Relaxed surfaces of AgHg2AlTe4 (I-42m)

Miller indices refer to the conventional cell with roughly a = 6.4 Å, c = 12.5 Å. A slab's termination, or an adsorbate's site, needn't be the most stable one. Unless it was free, the lattice is the bulk crystal's, which may come from another functional.

A (001) slab (2 Ag, 2 Al, 4 Hg and 8 Te atoms), relaxed in r2SCAN+rVV10:
16
Lattice="6.434 0 0 0 6.434 0 0 0 26.9288" pbc="T T F"
Hg 0 3.217 8.629
Te 1.725 1.224 8.765
Te 4.709 5.21 8.765
Ag 3.217 3.217 10.173
Al 0 0 10.379
Te 4.944 1.651 11.799
Te 1.49 4.783 11.799
Hg 3.217 0 13.249
Hg 0 3.217 13.679
Te 1.727 1.566 15.129
Te 4.707 4.868 15.129
Al 3.217 3.217 16.549
Ag 0 0 16.756
Te 4.942 1.993 18.164
Te 1.492 4.441 18.164
Hg 3.217 0 18.3

A (101) slab (6 Ag, 6 Al, 12 Hg and 24 Te atoms), relaxed in r2SCAN+rVV10:
48
Lattice="6.434 0 0 0 14.0842 0 0 0 31.5702" pbc="T T F"
Te 5.206 5.096 7.791
Te 1.942 11.794 7.862
Ag 0.015 13.466 8.49
Hg 3.263 4.015 9.181
Te 1.652 7.495 9.199
Te 4.367 0.774 9.307
Hg 0.376 9.962 9.283
Al 6.383 5.661 10.019
Al 3.191 12.618 10
Te 1.291 3.515 10.898
Te 4.69 10.619 10.899
Hg 6.266 0.898 11.34
Hg 3.097 8.285 11.447
Te 4.871 6.205 12.108
Te 1.696 13.104 12.143
Ag 3.197 4.098 12.841
Ag 6.404 11.102 13.045
Te 4.955 2.078 13.649
Te 1.658 9.037 13.773
Hg 3.216 0.019 14.349
Hg 0.009 6.805 14.364
Te 1.591 4.605 15.082
Te 4.68 11.742 15.108
Al 6.429 2.63 15.775
Al 3.212 9.679 15.795
Te 1.463 0.567 16.462
Te 4.808 7.704 16.488
Hg 3.226 5.503 17.206
Hg 6.433 12.289 17.222
Te 4.875 3.272 17.797
Te 1.738 10.231 17.921
Ag 3.187 1.207 18.525
Ag 6.414 8.211 18.729
Te 4.913 13.289 19.427
Te 1.655 6.104 19.463
Hg 6.314 4.024 20.123
Hg 3.049 11.411 20.23
Te 1.473 1.69 20.672
Te 4.508 8.794 20.672
Al 3.166 6.648 21.551
Al 6.408 13.775 21.57
Hg 3.593 2.347 22.287
Te 1.15 11.535 22.263
Te 4.869 4.814 22.371
Hg 0.046 8.294 22.389
Ag 3.232 12.927 23.08
Te 5.159 0.515 23.709
Te 1.989 7.213 23.779

A (101) slab (8 Ag, 8 Al, 16 Hg and 32 Te atoms), relaxed in r2SCAN+rVV10:
64
Lattice="6.434 0 0 0 14.0842 0 0 0 37.2935" pbc="T T F"
Te 5.201 5.072 7.811
Te 1.945 11.773 7.866
Ag 0.009 13.439 8.488
Hg 3.256 4.004 9.204
Te 1.641 7.476 9.187
Te 4.361 0.76 9.284
Hg 0.372 9.947 9.282
Al 6.377 5.649 10.036
Al 3.196 12.607 10.001
Te 1.295 3.519 10.935
Te 4.686 10.603 10.897
Hg 6.279 0.91 11.294
Hg 3.099 8.253 11.423
Te 4.878 6.199 12.13
Te 1.696 13.116 12.136
Ag 3.211 4.092 12.888
Ag 6.407 11.113 13.029
Te 4.962 2.05 13.634
Te 1.664 9.042 13.74
Hg 0.016 6.836 14.389
Hg 3.229 14.063 14.357
Te 1.588 4.623 15.108
Te 4.706 11.734 15.113
Al 6.43 2.63 15.749
Al 3.213 9.676 15.767
Te 1.509 0.612 16.485
Te 4.773 7.688 16.5
Hg 0.002 12.404 17.234
Hg 3.2 5.486 17.272
Te 4.864 3.239 17.774
Te 1.677 10.235 17.831
Ag 3.203 1.175 18.609
Ag 6.42 8.195 18.685
Te 1.647 6.131 19.52
Te 4.894 13.219 19.462
Hg 6.417 3.883 20.021
Hg 3.219 11.05 20.059
Te 1.556 1.682 20.794
Te 4.726 8.758 20.809
Al 3.213 6.74 21.545
Al 6.43 13.778 21.526
Te 4.805 4.747 22.186
Te 1.489 11.72 22.18
Hg 3.233 2.533 22.904
Hg 0.012 9.391 22.937
Te 4.881 0.327 23.553
Te 1.745 7.32 23.659
Ag 3.19 12.341 24.265
Ag 6.428 5.277 24.406
Te 1.661 3.171 25.163
Te 4.913 10.338 25.158
Hg 6.316 1.117 25.87
Hg 3.062 8.46 25.999
Te 4.512 5.851 26.358
Te 1.469 12.851 26.396
Al 3.16 3.72 27.258
Al 6.413 10.847 27.293
Te 1.144 8.609 28.009
Hg 3.589 13.507 28.011
Te 4.858 1.893 28.107
Hg 0.039 5.366 28.09
Ag 3.226 10.015 28.806
Te 5.162 11.681 29.427
Te 1.984 4.298 29.483

A (110) slab (3 Ag, 3 Al, 6 Hg and 12 Te atoms), relaxed in r2SCAN+rVV10 with the first 8 atoms held:
24
Lattice="7.7421 0 0 -2.3953 7.3623 0 0 0 25.8635" pbc="T T F"
Ag 0 0 11.749
Te 2.572 1.055 11.749
Al 2.673 3.681 11.749
Te 5.14 4.59 11.749
Te 1.491 4.54 13.934
Hg 3.871 0 14.024
Hg -1.198 3.681 14.024
Te 6.56 0.859 14.114
Te 2.541 0.805 6.953
Te 5.368 4.697 6.953
Ag 3.093 3.377 7.802
Al -2.022 7.091 7.795
Hg 3.765 0.058 9.365
Te 6.502 0.9 9.423
Hg 6.457 3.764 9.365
Te 1.442 4.576 9.622
Te 2.451 0.996 16.262
Te 5.158 4.723 16.262
Al -2.391 7.359 16.315
Ag 2.444 3.847 16.497
Hg -0.701 3.576 17.931
Hg 1.729 6.923 17.931
Te 6.611 0.822 18.503
Te 1.59 4.468 19.058

A (102) slab (5 Ag, 5 Al, 10 Hg and 20 Te atoms), relaxed in r2SCAN+rVV10:
40
Lattice="6.434 0 0 0 17.9598 0 0 0 23.6155" pbc="T T F"
Te 4.899 8.943 6.862
Te 4.73 13.538 7.028
Te 5.065 4.341 7.228
Te 4.712 17.692 7.241
Ag 3.724 6.676 7.796
Hg 3.571 11.1 7.865
Hg 3.563 2.198 8.022
Al 3.568 15.534 8.061
Te 1.423 6.55 9.329
Hg 6.079 8.836 9.343
Ag 6.129 13.288 9.412
Al 6.355 4.402 9.477
Te 1.545 15.461 9.63
Hg 6.365 17.796 9.556
Te 1.415 2.22 9.725
Te 1.476 11.111 9.677
Hg 3.094 6.637 11.543
Te 4.831 4.371 11.649
Ag 3.301 2.065 11.808
Te 4.661 8.967 11.817
Al 3.006 11.045 11.808
Te 4.661 13.123 11.799
Te 4.831 17.719 11.967
Hg 3.094 15.453 12.073
Te 1.415 1.91 13.891
Te 1.476 10.979 13.938
Te 1.545 6.629 13.985
Hg 6.365 4.294 14.059
Al 6.355 17.688 14.139
Ag 6.129 8.802 14.204
Hg 6.079 13.254 14.273
Te 1.423 15.54 14.287
Hg 3.563 1.933 15.593
Al 3.568 6.556 15.554
Hg 3.571 10.99 15.751
Ag 3.724 15.414 15.819
Te 4.712 4.398 16.375
Te 5.065 17.749 16.387
Te 4.73 8.552 16.588
Te 4.899 13.147 16.754

A (211) slab (4 Ag, 4 Al, 8 Hg and 16 Te atoms), relaxed in r2SCAN+rVV10 with the first 13 atoms held:
32
Lattice="7.7421 0 0 -0.2781 11.9438 0 0 0 26.3185" pbc="T T F"
Te 2.188 9.37 11.06
Al 7.464 10.211 11.407
Te 1.213 5.113 11.864
Hg 6.266 5.941 12.108
Te 7.641 0.696 12.407
Ag 5.069 1.671 12.809
Te 6.282 8.585 13.1
Hg 3.593 9.344 13.51
Te 4.862 4.234 13.865
Al 2.395 5.074 14.211
Te 3.608 11.92 14.668
Hg 1.198 0.804 14.912
Te 2.294 7.503 15.211
Te 7.656 2.949 8.04
Ag 7.264 0.407 8.564
Te 6.324 9.861 9.07
Al 5.493 3.59 9.253
Te 5.248 6.096 9.368
Hg 4.069 11.165 9.972
Te 3.802 1.909 10.256
Ag 2.932 6.742 10.558
Hg 0.965 2.582 10.663
Ag 7.268 8.058 15.67
Te 1.302 3.43 15.942
Te 7.035 10.893 16.302
Hg 6.284 4.018 16.478
Al 5.013 0.1 17.11
Hg 4.331 7.633 17.05
Te 6.613 6.526 17.819
Hg 1.411 10.604 17.855
Te 4.929 2.34 18.204
Te 3.845 10.098 18.713

A (211) slab (6 Ag, 6 Al, 12 Hg and 24 Te atoms), relaxed in r2SCAN+rVV10 with the first 13 atoms held:
48
Lattice="7.7421 0 0 -0.2781 11.9438 0 0 0 31.9272" pbc="T T F"
Te 4.862 4.234 13.865
Al 2.395 5.074 14.211
Te 3.608 11.92 14.668
Hg 1.198 0.804 14.912
Te 2.294 7.503 15.211
Ag 7.464 8.478 15.613
Te 1.213 3.448 15.904
Hg 6.266 4.208 16.314
Te 7.257 11.041 16.669
Al 4.791 11.882 17.015
Te 6.282 6.783 17.472
Hg 3.593 7.611 17.716
Te 4.967 2.366 18.016
Te 7.64 2.988 8.089
Ag 7.266 0.437 8.575
Te 6.333 9.873 9.008
Al 5.447 3.587 9.243
Te 5.129 6.103 9.295
Hg 4.119 11.227 9.937
Te 3.731 1.94 10.24
Ag 2.841 6.694 10.594
Hg 0.889 2.702 10.781
Te 2.249 9.392 10.977
Al 7.49 10.177 11.341
Te 1.04 5.212 11.955
Hg 5.89 6.087 12.033
Te 7.612 0.656 12.379
Ag 5.007 1.662 12.759
Te 6.301 8.636 13.11
Hg 3.566 9.337 13.544
Ag 2.404 3.439 18.463
Te 3.569 10.252 18.657
Hg 0.891 11.112 19.176
Te 2.259 5.971 19.563
Al 7.495 6.705 19.832
Te 1.231 1.708 20.303
Hg 6.36 2.843 20.484
Te 7.283 9.2 20.76
Ag 4.556 9.908 21.27
Te 6.363 5.284 21.688
Te 4.712 0.795 21.814
Hg 3.526 5.827 22.248
Hg 1.561 9.403 22.602
Al 2.402 1.793 22.723
Hg 6.795 0.438 23.394
Te 3.873 8.373 23.421
Te 2.267 4.013 23.876
Te 1.174 11.823 24.323
